Relaxed structures from a DFT study of Mo on Al's site in Al (Fm-3m)

They can include metastable forms and reference structures, such as a clean host or a free molecule. Learned potentials proposed many of the starting structures, and made any amorphous part.

A periodic cell (Al215Mo), relaxed in r2SCAN:
216
Lattice="0 11.9864 11.9864 11.9864 0 11.9864 11.9864 11.9864 0" pbc="T T T"
Mo 0 0 0
Al 1.962 1.962 0
Al 3.994 3.994 0
Al 5.993 5.993 0
Al 7.992 7.992 0
Al 10.024 10.024 0
Al 1.962 0 1.962
Al 0 1.962 1.962
Al 5.991 3.996 2.001
Al 3.996 5.991 2.001
Al 7.99 5.995 2.001
Al 5.995 7.99 2.001
Al 11.986 10.024 1.962
Al 10.024 11.986 1.962
Al 3.994 0 3.994
Al 5.991 2.001 3.996
Al 0 3.994 3.994
Al 3.983 3.983 3.983
Al 7.989 3.997 3.997
Al 2.001 5.991 3.996
Al 5.993 5.993 3.996
Al 9.986 5.995 3.996
Al 3.997 7.989 3.997
Al 8.003 8.003 3.983
Al 11.986 7.992 3.994
Al 5.995 9.986 3.996
Al 10.006 10.006 3.98
Al 13.966 10.006 3.98
Al 7.992 11.986 3.994
Al 11.986 11.986 4.035
Al 10.006 13.966 3.98
Al 13.966 13.966 3.98
Al 5.993 0 5.993
Al 3.996 2.001 5.991
Al 7.99 2.001 5.995
Al 2.001 3.996 5.991
Al 5.993 3.996 5.993
Al 9.986 3.996 5.995
Al 0 5.993 5.993
Al 3.996 5.993 5.993
Al 7.99 5.993 5.993
Al 11.986 5.993 5.993
Al 2.001 7.99 5.995
Al 5.993 7.99 5.993
Al 9.986 7.99 5.991
Al 3.996 9.986 5.995
Al 7.99 9.986 5.991
Al 11.986 9.987 6.007
Al 5.993 11.986 5.993
Al 9.987 11.986 6.007
Al 13.986 11.986 6.007
Al 11.986 13.986 6.007
Al 7.992 0 7.992
Al 5.995 2.001 7.99
Al 3.997 3.997 7.989
Al 8.003 3.983 8.003
Al 11.986 3.994 7.992
Al 2.001 5.995 7.99
Al 5.993 5.993 7.99
Al 9.986 5.991 7.99
Al 0 7.992 7.992
Al 3.983 8.003 8.003
Al 7.989 7.989 7.989
Al 11.986 7.988 7.988
Al 5.991 9.986 7.99
Al 9.986 9.986 7.99
Al 13.987 9.986 7.99
Al 3.994 11.986 7.992
Al 7.988 11.986 7.988
Al 11.986 11.986 8
Al 15.985 11.986 7.988
Al 9.986 13.987 7.99
Al 13.987 13.987 7.99
Al 11.986 15.985 7.988
Al 10.024 0 10.024
Al 11.986 1.962 10.024
Al 5.995 3.996 9.986
Al 10.006 3.98 10.006
Al 13.966 3.98 10.006
Al 3.996 5.995 9.986
Al 7.99 5.991 9.986
Al 11.986 6.007 9.987
Al 5.991 7.99 9.986
Al 9.986 7.99 9.986
Al 13.987 7.99 9.986
Al 0 10.024 10.024
Al 3.98 10.006 10.006
Al 7.99 9.986 9.986
Al 11.986 9.989 9.989
Al 15.983 9.986 9.986
Al 19.993 10.006 10.006
Al 1.962 11.986 10.024
Al 6.007 11.986 9.987
Al 9.989 11.986 9.989
Al 13.984 11.986 9.989
Al 17.966 11.986 9.987
Al 3.98 13.966 10.006
Al 7.99 13.987 9.986
Al 11.986 13.984 9.989
Al 15.983 13.987 9.986
Al 19.993 13.966 10.006
Al 9.986 15.983 9.986
Al 13.987 15.983 9.986
Al 11.986 17.966 9.987
Al 10.006 19.993 10.006
Al 13.966 19.993 10.006
Al 10.024 1.962 11.986
Al 7.992 3.994 11.986
Al 11.986 4.035 11.986
Al 5.993 5.993 11.986
Al 9.987 6.007 11.986
Al 13.986 6.007 11.986
Al 3.994 7.992 11.986
Al 7.988 7.988 11.986
Al 11.986 8 11.986
Al 15.985 7.988 11.986
Al 1.962 10.024 11.986
Al 6.007 9.987 11.986
Al 9.989 9.989 11.986
Al 13.984 9.989 11.986
Al 17.966 9.987 11.986
Al 4.035 11.986 11.986
Al 8 11.986 11.986
Al 11.986 11.986 11.986
Al 15.973 11.986 11.986
Al 19.938 11.986 11.986
Al 6.007 13.986 11.986
Al 9.989 13.984 11.986
Al 13.984 13.984 11.986
Al 17.966 13.986 11.986
Al 7.988 15.985 11.986
Al 11.986 15.973 11.986
Al 15.985 15.985 11.986
Al 9.987 17.966 11.986
Al 13.986 17.966 11.986
Al 11.986 19.938 11.986
Al 10.006 3.98 13.966
Al 13.966 3.98 13.966
Al 11.986 6.007 13.986
Al 9.986 7.99 13.987
Al 13.987 7.99 13.987
Al 3.98 10.006 13.966
Al 7.99 9.986 13.987
Al 11.986 9.989 13.984
Al 15.983 9.986 13.987
Al 19.993 10.006 13.966
Al 6.007 11.986 13.986
Al 9.989 11.986 13.984
Al 13.984 11.986 13.984
Al 17.966 11.986 13.986
Al 3.98 13.966 13.966
Al 7.99 13.987 13.987
Al 11.986 13.984 13.984
Al 15.983 13.987 13.987
Al 19.993 13.966 13.966
Al 9.986 15.983 13.987
Al 13.987 15.983 13.987
Al 17.982 15.982 13.987
Al 11.986 17.966 13.986
Al 15.982 17.982 13.987
Al 19.977 17.978 13.987
Al 10.006 19.993 13.966
Al 13.966 19.993 13.966
Al 17.978 19.977 13.987
Al 11.986 7.988 15.985
Al 9.986 9.986 15.983
Al 13.987 9.986 15.983
Al 7.988 11.986 15.985
Al 11.986 11.986 15.973
Al 15.985 11.986 15.985
Al 9.986 13.987 15.983
Al 13.987 13.987 15.983
Al 17.982 13.987 15.982
Al 11.986 15.985 15.985
Al 15.984 15.984 15.984
Al 19.989 15.97 15.97
Al 13.987 17.982 15.982
Al 17.98 17.98 15.983
Al 21.972 17.978 15.982
Al 15.97 19.989 15.97
Al 19.975 19.975 15.984
Al 17.978 21.972 15.982
Al 11.986 9.987 17.966
Al 9.987 11.986 17.966
Al 13.986 11.986 17.966
Al 11.986 13.986 17.966
Al 15.982 13.987 17.982
Al 19.977 13.987 17.978
Al 13.987 15.982 17.982
Al 17.98 15.983 17.98
Al 21.972 15.982 17.978
Al 15.983 17.98 17.98
Al 19.977 17.98 17.98
Al 13.987 19.977 17.978
Al 17.98 19.977 17.98
Al 21.972 19.977 17.982
Al 15.982 21.972 17.978
Al 19.977 21.972 17.982
Al 11.986 11.986 19.938
Al 10.006 10.006 19.993
Al 13.966 10.006 19.993
Al 10.006 13.966 19.993
Al 13.966 13.966 19.993
Al 17.978 13.987 19.977
Al 15.97 15.97 19.989
Al 19.975 15.984 19.975
Al 13.987 17.978 19.977
Al 17.98 17.98 19.977
Al 21.972 17.982 19.977
Al 15.984 19.975 19.975
Al 19.989 19.989 19.989
Al 17.982 21.972 19.977
Al 17.978 15.982 21.972
Al 15.982 17.978 21.972
Al 19.977 17.982 21.972
Al 17.982 19.977 21.972
